Relaxed structures: Fm-3m LiF(100) on P4/nmm LaCuOS(001)

2 cells of LiF(100) on 1 of LaCuOS(001), with [010] along [100]; the film is strained by −0.1% and −0.1% in the plane and +0.3% along its normal. The learned potential PET-MAD placed the film on the substrate, for up to three pairs of terminations. DFT then relaxed up to 6 Å on each side of the interface, with the rest of the substrate held and the rest of the film rigid, and the same atoms of each slab alone.

The interface (6 Cu, 18 F, 6 La, 18 Li, 6 O and 6 S atoms), relaxed in r2SCAN+rVV10:
60
Lattice="3.9645 0 0 0 3.9645 0 0 0 56" pbc="T T F"
Cu 3.958 3.955 6.669
S 0.002 1.972 7.453
La 1.985 0.001 9.205
O 0.003 0 10.444
O 1.984 1.983 10.463
La 0.002 1.982 11.723
S 1.982 0 13.316
Cu 0 0 14.664
Cu 1.982 1.982 14.664
S 0 1.982 16.012
La 1.982 0 17.63
O 0 0 18.896
O 1.982 1.982 18.896
La 0 1.982 20.162
S 1.982 0 21.781
Cu 0 0 23.128
Cu 1.982 1.982 23.128
S 0 1.982 24.476
La 1.98 3.964 26.085
O 3.963 0 27.341
O 1.981 1.982 27.36
La 3.962 1.982 28.613
S 1.982 3.964 30.351
Cu 1.982 1.982 31.17
F 1.981 1.981 33.389
Li 1.981 3.964 33.352
Li 3.963 1.982 33.494
F 3.963 3.964 33.458
Li 1.981 1.981 35.45
F 3.963 1.982 35.431
F 1.981 3.964 35.423
Li 3.963 3.963 35.407
F 1.98 1.982 37.422
Li 3.962 1.981 37.427
Li 1.98 3.964 37.419
F 3.962 3.964 37.422
F 1.98 0 39.414
Li 3.962 0 39.414
Li 1.98 1.982 39.414
F 3.962 1.982 39.414
Li 1.98 0 41.402
F 3.962 0 41.402
F 1.98 1.982 41.402
Li 3.962 1.982 41.402
F 1.98 0 43.391
Li 3.962 0 43.391
Li 1.98 1.982 43.391
F 3.962 1.982 43.391
Li 1.98 0 45.379
F 3.962 0 45.379
F 1.98 1.982 45.379
Li 3.962 1.982 45.379
Li 0.003 0.001 47.379
Li 1.985 1.983 47.379
F 3.964 1.982 47.369
F 1.982 3.964 47.369
Li 0 1.98 49.314
Li 1.983 3.963 49.314
F 0 0 49.396
F 1.983 1.983 49.396

The strained slab of Fm-3m LiF(100) alone (18 F and 18 Li atoms), relaxed in r2SCAN+rVV10:
36
Lattice="3.9645 0 0 0 3.9645 0 0 0 30.24" pbc="T T F"
F 3.964 0 7.141
F 1.982 1.983 7.14
Li 3.964 1.982 7.201
Li 1.982 3.964 7.199
Li 3.963 0 9.142
Li 1.981 1.982 9.141
F 1.981 0 9.154
F 3.964 1.983 9.154
F 3.963 0 11.143
F 1.981 1.983 11.143
Li 3.962 1.981 11.143
Li 1.979 3.963 11.143
F 1.979 0.001 13.134
Li 3.962 0.001 13.134
Li 1.979 1.983 13.134
F 3.962 1.983 13.134
Li 1.979 0.001 15.123
F 3.962 0.001 15.123
F 1.979 1.983 15.123
Li 3.962 1.983 15.123
F 1.979 0.001 17.111
Li 3.962 0.001 17.111
Li 1.979 1.983 17.111
F 3.962 1.983 17.111
Li 1.979 0.001 19.099
F 3.962 0.001 19.099
F 1.979 1.983 19.099
Li 3.962 1.983 19.099
Li 0.002 0.001 21.1
F 1.981 0 21.089
Li 1.984 1.984 21.1
F 3.963 1.983 21.089
Li 0 1.981 23.034
Li 1.982 3.963 23.034
F 0 0.001 23.116
F 1.982 1.983 23.116
